Relaxed structures from a DFT study of P on Si's site in SiC (F-43m)

They can include metastable forms and reference structures, such as a clean host or a free molecule. Learned potentials proposed many of the starting structures, and made any amorphous part.

A periodic cell (C128PSi127, charge +1), relaxed in HSE06:
256
Lattice="-8.6976 8.6976 8.6976 8.6976 -8.6976 8.6976 8.6976 8.6976 -8.6976" pbc="T T T"
C 7.649 7.649 -7.65
Si 8.715 6.52 -6.52
Si 6.519 8.715 -6.52
C 7.611 5.447 -5.447
C 5.446 7.611 -5.447
Si 4.351 4.351 -4.351
Si 8.7 4.351 -4.351
Si 4.351 8.7 -4.351
Si 6.525 6.525 -4.348
C 3.262 3.263 -3.263
C 7.61 3.265 -3.265
C 11.962 3.26 -3.26
C 5.438 5.438 -3.264
C 9.785 5.436 -3.262
C 3.265 7.61 -3.265
C 7.611 7.611 -3.261
C 5.435 9.785 -3.262
C 3.259 11.962 -3.26
Si 4.354 2.178 -2.178
Si 8.698 2.176 -2.176
Si 13.046 2.172 -2.172
Si 10.873 4.347 -2.173
Si 2.178 4.354 -2.178
Si 6.524 4.351 -2.175
Si 4.35 6.524 -2.175
Si 8.698 6.523 -2.172
Si 2.176 8.698 -2.176
Si 6.522 8.698 -2.172
Si 4.347 10.873 -2.173
Si 2.172 13.046 -2.172
C 3.263 1.087 -1.088
C 7.61 1.088 -1.088
C 11.959 1.087 -1.087
C 1.087 3.263 -1.087
C 5.436 3.262 -1.088
C 9.784 3.262 -1.087
C 3.262 5.436 -1.088
C 7.61 5.436 -1.087
C 1.088 7.611 -1.088
C 5.436 7.61 -1.087
C 3.261 9.785 -1.087
C 1.087 11.959 -1.087
P 0 0 0
Si 4.355 0 0
Si 8.697 0 0
Si 13.039 0 0
Si 2.178 2.178 -0.018
Si 6.525 2.175 -0.001
Si 10.87 2.175 0.001
Si 4.346 4.347 -0.003
Si 8.697 4.349 0
Si 0 4.356 0
Si 2.175 6.525 -0.001
Si 6.522 6.522 0
Si 0 8.698 0
Si 4.349 8.698 0
Si 2.175 10.87 0.001
Si 0 13.039 0
C 1.048 1.048 1.048
C 3.263 -1.088 1.087
C 7.61 -1.088 1.088
C 11.959 -1.087 1.087
C 5.436 1.087 1.087
C 9.784 1.088 1.088
C 14.132 1.087 1.087
C -1.088 3.263 1.087
C 3.251 3.251 1.086
C 7.61 3.262 1.087
C 11.959 3.262 1.088
C 1.086 5.436 1.087
C 5.432 5.432 1.087
C 9.785 5.436 1.087
C -1.088 7.611 1.088
C 3.261 7.61 1.087
C 7.609 7.609 1.087
C 1.088 9.784 1.088
C 5.436 9.785 1.087
C -1.087 11.959 1.087
C 3.262 11.959 1.088
C 1.087 14.132 1.087
Si 4.354 -2.179 2.178
Si 8.698 -2.176 2.176
Si 13.046 -2.172 2.172
Si 2.178 -0.018 2.178
Si 6.525 -0.001 2.175
Si 10.87 0.001 2.175
Si -0.018 2.178 2.178
Si 4.349 2.172 2.172
Si 8.697 2.176 2.176
Si 13.041 2.178 2.178
Si 2.172 4.349 2.172
Si 6.522 4.347 2.173
Si -2.179 4.354 2.178
Si 10.87 4.351 2.175
Si -0.001 6.525 2.175
Si 4.347 6.522 2.173
Si 8.697 6.523 2.172
Si -2.176 8.698 2.176
Si 2.176 8.697 2.176
Si 6.522 8.697 2.172
Si 0 10.87 2.175
Si 4.35 10.871 2.175
Si -2.172 13.046 2.172
Si 2.178 13.041 2.178
C 3.262 -3.263 3.263
C 7.61 -3.265 3.265
C 11.962 -3.26 3.26
C 1.087 -1.088 3.263
C 5.436 -1.088 3.262
C 9.784 -1.088 3.262
C -1.088 1.087 3.263
C 3.251 1.086 3.251
C 7.61 1.087 3.262
C 11.959 1.088 3.262
C -3.263 3.263 3.263
C 1.086 3.251 3.251
C 5.433 3.26 3.26
C 9.785 3.265 3.265
C -1.088 5.436 3.262
C 3.259 5.433 3.26
C 7.61 5.436 3.261
C -3.266 7.61 3.265
C 1.087 7.61 3.262
C 5.435 7.61 3.261
C -1.088 9.785 3.262
C 3.265 9.785 3.265
C -3.26 11.962 3.26
C 1.087 11.959 3.262
Si 10.873 -2.173 4.347
Si 4.346 -0.003 4.347
Si 8.697 0 4.349
Si 2.172 2.172 4.349
Si 6.522 2.173 4.347
Si -0.003 4.347 4.347
Si 4.346 4.346 4.346
Si 2.173 6.522 4.347
Si 6.519 6.519 4.343
Si 0 8.698 4.349
Si -2.173 10.873 4.347
Si 4.351 -4.351 4.351
Si 8.7 -4.351 4.351
Si 2.178 -2.179 4.354
Si 6.524 -2.176 4.351
Si 0 0 4.356
Si -2.179 2.178 4.354
Si 10.87 2.175 4.351
Si -4.352 4.351 4.351
Si 8.695 4.351 4.351
Si -2.176 6.524 4.351
Si -4.351 8.7 4.351
Si 4.351 8.695 4.351
Si 2.175 10.871 4.351
C 7.611 -5.447 5.447
C 5.438 -3.265 5.438
C 9.785 -3.262 5.436
C 3.262 -1.088 5.436
C 7.61 -1.087 5.436
C 1.086 1.087 5.436
C 5.432 1.087 5.432
C 9.785 1.087 5.436
C -1.088 3.262 5.436
C 3.259 3.259 5.433
C 7.61 3.261 5.436
C -3.265 5.438 5.438
C 1.087 5.432 5.432
C 5.435 5.435 5.435
C 9.784 5.447 5.447
C -5.447 7.611 5.447
C -1.087 7.61 5.436
C 3.261 7.61 5.436
C 7.61 7.61 5.434
C -3.262 9.785 5.436
C 1.087 9.785 5.436
C 5.446 9.784 5.447
Si 8.715 -6.52 6.52
Si 6.525 -4.349 6.526
Si 4.35 -2.176 6.524
Si 8.698 -2.172 6.523
Si 2.175 -0.001 6.525
Si 6.522 0 6.522
Si -0.001 2.175 6.525
Si 4.347 2.173 6.522
Si 8.697 2.172 6.523
Si 2.173 4.347 6.522
Si 6.519 4.343 6.519
Si -2.176 4.351 6.524
Si -4.349 6.525 6.526
Si -0.001 6.522 6.522
Si 4.343 6.519 6.519
Si 8.679 6.52 6.52
Si -6.52 8.715 6.52
Si -2.173 8.698 6.523
Si 2.172 8.697 6.523
Si 6.519 8.68 6.52
C 7.649 -7.65 7.65
C 5.446 -5.447 7.611
C 3.265 -3.265 7.61
C 7.611 -3.261 7.611
C 1.088 -1.088 7.611
C 5.436 -1.087 7.61
C -1.088 1.088 7.611
C 3.261 1.087 7.611
C 7.609 1.087 7.609
C -3.266 3.265 7.61
C 1.087 3.262 7.611
C 5.435 3.261 7.61
C -5.447 5.447 7.611
C -1.087 5.436 7.61
C 3.261 5.436 7.61
C 7.61 5.434 7.61
C -7.65 7.649 7.65
C -3.262 7.611 7.611
C 1.087 7.609 7.61
C 5.434 7.61 7.61
Si 6.519 -6.52 8.716
Si 4.351 -4.351 8.7
Si 2.175 -2.176 8.698
Si 6.522 -2.172 8.698
Si 0 0 8.698
Si 4.348 0 8.698
Si -2.176 2.176 8.698
Si 2.175 2.176 8.697
Si 6.522 2.172 8.697
Si 0 4.349 8.698
Si -4.351 4.351 8.7
Si 4.351 4.351 8.695
Si -6.52 6.52 8.716
Si -2.173 6.523 8.698
Si 2.172 6.523 8.697
Si 6.519 6.52 8.68
C 5.435 -3.262 9.785
C 3.261 -1.088 9.785
C 1.088 1.088 9.785
C 5.436 1.087 9.785
C -1.088 3.262 9.785
C 3.265 3.265 9.785
C -3.262 5.436 9.785
C 1.087 5.436 9.785
C 5.446 5.447 9.784
Si 4.347 -2.173 10.873
Si 2.175 0 10.87
Si 0 2.175 10.87
Si 4.35 2.175 10.871
Si -2.173 4.347 10.873
Si 2.175 4.351 10.871
C 3.259 -3.26 11.962
C 1.087 -1.087 11.959
C -1.087 1.087 11.959
C 3.262 1.087 11.959
C -3.26 3.26 11.962
C 1.087 3.262 11.959
Si 2.172 -2.172 13.046
Si 0 0 13.04
Si -2.172 2.172 13.046
Si 2.178 2.178 13.041
C 1.087 1.087 14.132

A periodic cell (C128PSi127, charge +1), relaxed in DD-r2SCAN (15.3% exact exchange):
256
Lattice="-8.6887 8.6887 8.6887 8.6887 -8.6887 8.6887 8.6887 8.6887 -8.6887" pbc="T T T"
C 7.64 7.641 -7.641
Si 8.706 6.513 -6.512
Si 6.512 8.707 -6.512
C 7.603 5.441 -5.441
C 5.44 7.604 -5.441
Si 4.346 4.347 -4.347
Si 8.691 4.346 -4.346
Si 6.518 6.519 -4.344
Si 4.346 8.691 -4.346
C 3.259 3.26 -3.259
C 7.602 3.262 -3.262
C 11.949 3.256 -3.256
C 5.432 5.433 -3.261
C 9.775 5.43 -3.258
C 3.261 7.603 -3.262
C 7.603 7.603 -3.258
C 5.43 9.775 -3.258
C 3.256 11.95 -3.256
Si 4.35 2.176 -2.176
Si 8.689 2.173 -2.173
Si 13.032 2.17 -2.17
Si 6.517 4.346 -2.173
Si 10.861 4.342 -2.171
Si 2.176 4.35 -2.176
Si 4.346 6.518 -2.173
Si 8.689 6.516 -2.17
Si 2.173 8.689 -2.173
Si 6.515 8.689 -2.17
Si 4.342 10.862 -2.171
Si 2.169 13.033 -2.17
C 3.259 1.086 -1.086
C 7.602 1.087 -1.087
C 11.946 1.086 -1.085
C 1.086 3.26 -1.086
C 5.43 3.259 -1.086
C 9.774 3.258 -1.086
C 3.258 5.431 -1.086
C 7.602 5.43 -1.086
C 1.086 7.603 -1.087
C 5.43 7.602 -1.086
C 3.258 9.775 -1.086
C 1.085 11.947 -1.085
P -0.001 0 0
Si 4.351 0 0
Si 8.688 0 0
Si 13.026 0 0
Si 2.176 2.176 -0.018
Si 6.518 2.173 -0.001
Si 10.858 2.173 0.001
Si 4.342 4.343 -0.003
Si 8.688 4.344 0
Si -0.001 4.351 0
Si 2.172 6.519 -0.001
Si 6.515 6.515 0
Si -0.001 8.689 0
Si 4.344 8.689 0
Si 2.172 10.859 0.001
Si -0.001 13.026 0
C 1.047 1.048 1.048
C 3.259 -1.086 1.087
C 7.602 -1.087 1.087
C 11.946 -1.086 1.086
C 5.43 1.086 1.086
C 9.774 1.087 1.087
C 14.117 1.086 1.087
C 3.247 3.248 1.085
C -1.087 3.26 1.087
C 7.602 3.258 1.086
C 11.946 3.259 1.087
C 1.085 5.431 1.086
C 5.426 5.427 1.086
C 9.774 5.43 1.086
C -1.088 7.603 1.087
C 3.258 7.603 1.086
C 7.601 7.602 1.086
C 1.086 9.774 1.087
C 5.43 9.775 1.086
C -1.086 11.947 1.086
C 3.258 11.947 1.087
C 1.086 14.117 1.087
Si 4.35 -2.176 2.176
Si 8.689 -2.173 2.174
Si 13.032 -2.17 2.17
Si 2.176 -0.018 2.176
Si 6.518 -0.001 2.173
Si 10.858 0.001 2.173
Si -0.019 2.176 2.176
Si 4.344 2.17 2.17
Si 8.688 2.173 2.174
Si 13.027 2.176 2.176
Si 2.169 4.345 2.17
Si 6.515 4.342 2.171
Si 10.859 4.346 2.173
Si -2.177 4.35 2.176
Si -0.001 6.519 2.173
Si 4.342 6.515 2.171
Si 8.687 6.516 2.17
Si -2.174 8.689 2.174
Si 2.173 8.688 2.174
Si 6.515 8.688 2.17
Si 0 10.859 2.173
Si 4.346 10.859 2.173
Si -2.17 13.033 2.17
Si 2.176 13.027 2.176
C 3.247 1.085 3.248
C 1.084 3.248 3.248
C 3.259 -3.26 3.26
C 7.602 -3.262 3.262
C 11.949 -3.256 3.256
C 1.086 -1.086 3.26
C 5.43 -1.087 3.259
C 9.774 -1.086 3.258
C -1.087 1.086 3.26
C 7.602 1.086 3.258
C 11.946 1.087 3.259
C -3.26 3.26 3.26
C 5.427 3.256 3.256
C 9.774 3.262 3.262
C -1.087 5.431 3.259
C 3.256 5.428 3.256
C 7.601 5.43 3.258
C -3.262 7.603 3.262
C 1.086 7.603 3.258
C 5.43 7.602 3.258
C -1.087 9.775 3.258
C 3.261 9.775 3.262
C -3.257 11.95 3.256
C 1.086 11.947 3.259
Si 4.346 -4.347 4.347
Si 8.691 -4.346 4.346
Si 6.517 -2.173 4.346
Si 10.861 -2.171 4.343
Si 4.342 -0.003 4.343
Si 8.688 0 4.344
Si 2.169 2.17 4.345
Si 6.515 2.171 4.343
Si 10.859 2.173 4.346
Si -4.347 4.347 4.347
Si -0.003 4.343 4.343
Si 4.341 4.342 4.342
Si 8.685 4.346 4.346
Si -2.174 6.518 4.346
Si 2.17 6.515 4.343
Si 6.512 6.512 4.339
Si -4.347 8.691 4.346
Si -0.001 8.689 4.344
Si 4.346 8.686 4.346
Si -2.171 10.862 4.343
Si 2.173 10.859 4.346
Si 2.176 -2.176 4.35
Si -0.001 0 4.351
Si -2.177 2.176 4.35
C 7.603 -5.441 5.441
C 5.432 -3.261 5.433
C 9.775 -3.258 5.43
C 3.258 -1.087 5.431
C 7.602 -1.086 5.431
C 1.085 1.086 5.431
C 5.426 1.086 5.427
C 9.774 1.086 5.431
C -1.087 3.259 5.431
C 3.256 3.256 5.428
C 7.601 3.258 5.43
C -3.262 5.433 5.433
C 1.086 5.427 5.427
C 5.429 5.429 5.429
C 9.773 5.441 5.441
C -5.442 7.604 5.441
C -1.087 7.602 5.431
C 3.257 7.602 5.43
C 7.602 7.602 5.429
C -3.259 9.775 5.43
C 1.085 9.775 5.431
C 5.44 9.774 5.441
Si 8.706 -6.513 6.513
Si 6.518 -4.344 6.519
Si 4.346 -2.173 6.518
Si 8.689 -2.17 6.516
Si 2.172 -0.001 6.519
Si 6.515 0 6.515
Si -0.001 2.173 6.519
Si 4.342 2.171 6.516
Si 8.687 2.17 6.516
Si -2.174 4.346 6.518
Si 2.17 4.342 6.516
Si 6.512 4.339 6.512
Si -4.345 6.519 6.519
Si -0.001 6.515 6.515
Si 4.338 6.512 6.512
Si 8.67 6.513 6.513
Si -6.513 8.707 6.513
Si -2.171 8.689 6.516
Si 2.169 8.688 6.516
Si 6.512 8.67 6.513
C 7.64 -7.641 7.641
C 5.44 -5.441 7.604
C 3.261 -3.262 7.603
C 7.603 -3.258 7.603
C 1.086 -1.087 7.603
C 5.43 -1.086 7.603
C -1.088 1.087 7.603
C 3.258 1.086 7.603
C 7.601 1.086 7.602
C -3.262 3.262 7.603
C 1.086 3.258 7.603
C 5.43 3.258 7.602
C -5.442 5.441 7.604
C -1.087 5.43 7.603
C 3.257 5.43 7.602
C 7.602 5.429 7.602
C -7.641 7.641 7.641
C -3.259 7.603 7.603
C 1.085 7.602 7.602
C 5.428 7.602 7.602
Si 6.512 -6.513 8.707
Si 4.346 -4.346 8.692
Si 2.173 -2.173 8.689
Si 6.515 -2.17 8.69
Si -0.001 0 8.689
Si 4.344 0 8.689
Si -2.174 2.173 8.689
Si 2.173 2.173 8.688
Si 6.515 2.17 8.688
Si -4.347 4.346 8.692
Si -0.001 4.344 8.689
Si 4.346 4.346 8.686
Si -6.513 6.512 8.707
Si -2.171 6.516 8.69
Si 2.169 6.516 8.688
Si 6.512 6.513 8.67
C 5.43 -3.258 9.775
C 3.258 -1.086 9.775
C 1.086 1.087 9.775
C 5.43 1.086 9.775
C -1.087 3.258 9.775
C 3.261 3.262 9.775
C -3.259 5.43 9.775
C 1.085 5.43 9.775
C 5.44 5.441 9.774
Si 4.342 -2.171 10.862
Si 2.172 0.001 10.859
Si 0 2.173 10.859
Si 4.346 2.173 10.86
Si -2.171 4.342 10.862
Si 2.173 4.346 10.86
C 3.256 -3.256 11.95
C 1.085 -1.086 11.947
C -1.086 1.086 11.947
C 3.258 1.087 11.947
C -3.257 3.256 11.95
C 1.086 3.259 11.947
Si 2.169 -2.17 13.033
Si -0.001 0 13.026
Si -2.17 2.17 13.033
Si 2.176 2.176 13.027
C 1.086 1.086 14.118

A periodic cell (C128PSi127, charge +1), relaxed in r2SCAN:
256
Lattice="-8.7134 8.7134 8.7134 8.7134 -8.7134 8.7134 8.7134 8.7134 -8.7134" pbc="T T T"
C 7.66 7.661 -7.661
Si 8.731 6.531 -6.53
Si 6.53 8.732 -6.53
C 7.624 5.456 -5.456
C 5.455 7.625 -5.456
Si 4.358 4.359 -4.359
Si 8.715 4.358 -4.358
Si 6.536 6.537 -4.356
Si 4.357 8.716 -4.358
C 3.268 3.269 -3.269
C 7.623 3.271 -3.271
C 11.983 3.265 -3.265
C 5.447 5.448 -3.27
C 9.802 5.445 -3.267
C 3.27 7.624 -3.271
C 7.623 7.625 -3.267
C 5.444 9.803 -3.267
C 3.264 11.984 -3.265
Si 4.362 2.183 -2.182
Si 8.713 2.18 -2.179
Si 13.069 2.176 -2.175
Si 2.182 4.363 -2.182
Si 6.535 4.359 -2.179
Si 10.892 4.355 -2.176
Si 4.358 6.537 -2.179
Si 8.713 6.534 -2.176
Si 2.179 8.714 -2.179
Si 6.533 8.714 -2.176
Si 4.353 10.893 -2.176
Si 2.175 13.07 -2.175
C 3.269 1.09 -1.09
C 7.623 1.09 -1.09
C 11.979 1.089 -1.088
C 1.089 3.269 -1.089
C 5.445 3.268 -1.09
C 9.801 3.268 -1.089
C 3.267 5.446 -1.089
C 7.623 5.446 -1.089
C 1.089 7.625 -1.09
C 5.445 7.624 -1.089
C 3.266 9.802 -1.089
C 1.088 11.981 -1.088
P -0.001 0 0
Si 4.362 0 0
Si 8.712 0 0
Si 13.062 0 0
Si 2.182 2.182 -0.018
Si 6.536 2.179 0
Si 10.888 2.179 0.001
Si -0.001 4.364 0
Si 4.354 4.355 -0.003
Si 8.712 4.357 0
Si 2.178 6.537 0
Si 6.533 6.534 0
Si -0.001 8.714 0.001
Si 4.356 8.713 0
Si 2.178 10.89 0.001
Si -0.001 13.063 0
C 3.268 -1.09 1.09
C 7.623 -1.09 1.09
C 11.98 -1.089 1.089
C 1.051 1.052 1.052
C 5.445 1.089 1.089
C 9.801 1.09 1.09
C 14.156 1.09 1.09
C -1.091 3.269 1.09
C 3.256 3.257 1.088
C 7.623 3.268 1.09
C 11.979 3.268 1.09
C 1.088 5.446 1.089
C 5.441 5.442 1.089
C 9.801 5.446 1.089
C -1.091 7.625 1.091
C 3.267 7.624 1.09
C 7.622 7.623 1.089
C 1.089 9.802 1.091
C 5.445 9.803 1.09
C -1.09 11.981 1.089
C 3.267 11.981 1.09
C 1.089 14.157 1.09
Si 4.361 -2.183 2.183
Si 8.713 -2.18 2.18
Si 13.069 -2.176 2.176
Si 2.181 -0.019 2.183
Si 6.536 -0.001 2.179
Si 10.889 0.001 2.179
Si -0.02 2.183 2.183
Si 4.356 2.176 2.176
Si 8.712 2.18 2.18
Si 13.063 2.183 2.183
Si -2.184 4.363 2.183
Si 2.175 4.357 2.176
Si 6.533 4.355 2.177
Si 10.889 4.359 2.18
Si -0.002 6.537 2.179
Si 4.354 6.534 2.177
Si 8.712 6.535 2.176
Si -2.181 8.714 2.18
Si 2.179 8.713 2.18
Si 6.533 8.713 2.177
Si 0 10.89 2.179
Si 4.358 10.89 2.18
Si -2.177 13.07 2.176
Si 2.181 13.064 2.183
C 3.268 -3.269 3.269
C 7.623 -3.271 3.271
C 11.983 -3.265 3.266
C 1.088 -1.09 3.27
C 5.445 -1.09 3.268
C 9.802 -1.089 3.268
C -1.091 1.09 3.27
C 3.256 1.088 3.257
C 7.623 1.089 3.268
C 11.98 1.09 3.268
C -3.27 3.269 3.269
C 1.087 3.257 3.257
C 5.442 3.265 3.266
C 9.801 3.271 3.271
C -1.091 5.446 3.268
C 3.264 5.443 3.266
C 7.623 5.446 3.267
C -3.272 7.624 3.271
C 1.088 7.624 3.268
C 5.445 7.624 3.267
C -1.091 9.803 3.268
C 3.27 9.803 3.272
C -3.266 11.984 3.266
C 1.089 11.981 3.269
Si 4.358 -4.359 4.36
Si 8.715 -4.358 4.359
Si 2.181 -2.183 4.363
Si 6.535 -2.18 4.359
Si 10.892 -2.177 4.355
Si -0.001 0 4.364
Si 4.354 -0.003 4.355
Si 8.712 0 4.357
Si -2.184 2.183 4.363
Si 2.175 2.176 4.357
Si 6.533 2.177 4.355
Si 10.889 2.18 4.359
Si -4.361 4.359 4.36
Si -0.004 4.355 4.355
Si 4.353 4.354 4.354
Si 8.71 4.358 4.359
Si -2.181 6.537 4.359
Si 2.176 6.534 4.355
Si 6.53 6.531 4.351
Si -4.359 8.716 4.359
Si -0.001 8.714 4.357
Si 4.357 8.711 4.359
Si -2.178 10.893 4.355
Si 2.178 10.89 4.359
C 5.447 -3.271 5.448
C 9.802 -3.267 5.446
C 3.267 -1.09 5.447
C 7.623 -1.089 5.446
C 1.087 1.089 5.447
C 5.441 1.089 5.443
C 9.802 1.089 5.446
C -1.091 3.268 5.447
C 3.264 3.265 5.443
C 7.623 3.267 5.446
C -3.272 5.448 5.449
C 1.088 5.443 5.443
C 5.444 5.444 5.445
C -1.09 7.624 5.446
C 3.266 7.624 5.446
C 7.623 7.624 5.444
C -3.268 9.803 5.446
C 1.088 9.803 5.446
C 7.624 -5.456 5.457
C 9.8 5.456 5.457
C -5.457 7.625 5.457
C 5.455 9.802 5.457
Si 8.731 -6.531 6.531
Si 6.536 -4.357 6.538
Si 4.357 -2.18 6.537
Si 8.713 -2.176 6.535
Si 2.178 -0.001 6.538
Si 6.533 0 6.534
Si -0.002 2.179 6.538
Si 4.353 2.177 6.534
Si 8.712 2.176 6.535
Si -2.181 4.359 6.537
Si 2.176 4.355 6.534
Si 6.53 4.351 6.531
Si -4.358 6.538 6.538
Si -0.002 6.534 6.534
Si 4.35 6.531 6.531
Si 8.694 6.531 6.531
Si -6.532 8.732 6.531
Si -2.177 8.714 6.535
Si 2.175 8.713 6.535
Si 6.53 8.695 6.531
C 5.455 -5.456 7.626
C 3.27 -3.271 7.625
C 7.624 -3.267 7.625
C 1.089 -1.09 7.625
C 5.445 -1.089 7.624
C -1.091 1.09 7.625
C 3.266 1.089 7.625
C 7.622 1.089 7.624
C -3.272 3.271 7.625
C 1.088 3.268 7.625
C 5.444 3.267 7.624
C -1.09 5.446 7.625
C 3.266 5.446 7.624
C 7.623 5.444 7.624
C -5.458 5.456 7.626
C -3.268 7.625 7.625
C 1.088 7.624 7.624
C 5.443 7.624 7.624
C 7.66 -7.662 7.662
C -7.663 7.661 7.662
Si 6.53 -6.531 8.732
Si 4.357 -4.358 8.717
Si 2.178 -2.18 8.714
Si 6.533 -2.176 8.714
Si -0.001 0 8.714
Si 4.355 0 8.714
Si -2.181 2.179 8.714
Si 2.178 2.18 8.713
Si 6.533 2.176 8.713
Si -4.36 4.358 8.717
Si -0.001 4.357 8.714
Si 4.357 4.358 8.711
Si -6.532 6.531 8.732
Si -2.177 6.535 8.715
Si 2.175 6.535 8.713
Si 6.53 6.531 8.695
C 5.444 -3.267 9.804
C 3.266 -1.089 9.803
C 1.089 1.09 9.803
C 5.445 1.089 9.803
C -1.09 3.267 9.803
C 3.27 3.271 9.803
C -3.268 5.445 9.804
C 1.088 5.446 9.803
C 5.455 5.456 9.802
Si 4.353 -2.177 10.893
Si 2.178 0.001 10.89
Si 0 2.179 10.89
Si 4.358 2.18 10.891
Si -2.178 4.355 10.893
Si 2.178 4.359 10.891
C 3.264 -3.265 11.984
C 1.087 -1.089 11.981
C -1.09 1.089 11.981
C 3.267 1.09 11.981
C -3.266 3.265 11.984
C 1.089 3.268 11.981
Si 2.175 -2.176 13.07
Si -0.001 0 13.064
Si -2.177 2.176 13.07
Si 2.182 2.183 13.065
C 1.089 1.09 14.158
